Cs4SnPI3 (P-6m2)

The formula and the starting structure were drawn at random, so another structure may well be more stable.

How was it computed?
Structure relaxed by PBE in the program Quantum ESPRESSO. Relaxed separately: the machine-learned potential SevenNet-l3i5+D3(BJ).

Computing times, on virtual CPUs of a shared server
Method | k-points | One run
PBE (Quantum ESPRESSO) | 3×3×5 | 3.4 min on 8 CPUs
LAK (VASP) | 3×3×5 | not given
SevenNet-l3i5+D3(BJ) | n/a | under 1 s on 1 CPU
One run is the wall time to compute the 9-atom cell from scratch, at fixed geometry with those k-points, plus any analysis of its bands, orbitals and charges, which differs between methods.

The formation energy's elemental references include the I2 molecule and orthorhombic P.

What does the calculation predict?
Formation energy (eV/atom): PBE gives −1.056, SevenNet-l3i5+D3(BJ) gives −1.084
Volume per atom (Å³): PBE gives 58.47, SevenNet-l3i5+D3(BJ) gives 54.27

It has no band gap in PBE.

What is known of its stability?
At 0 K, SevenNet-l3i5+D3(BJ) finds it unstable, with imaginary vibration at the zone centre (down to 39i cm⁻¹).

Where are the atoms?
The crystal is hexagonal, P-6m2 (No. 187), with a = 11.027 Å, c = 4.998 Å. Its sites are P 1b (0, 0, 1/2); Sn 1a (0, 0, 0); I 3j (0.5012, 0.0025, 0); Cs 3k (0.1857, 0.3715, 1/2), 1f (2/3, 1/3, 1/2).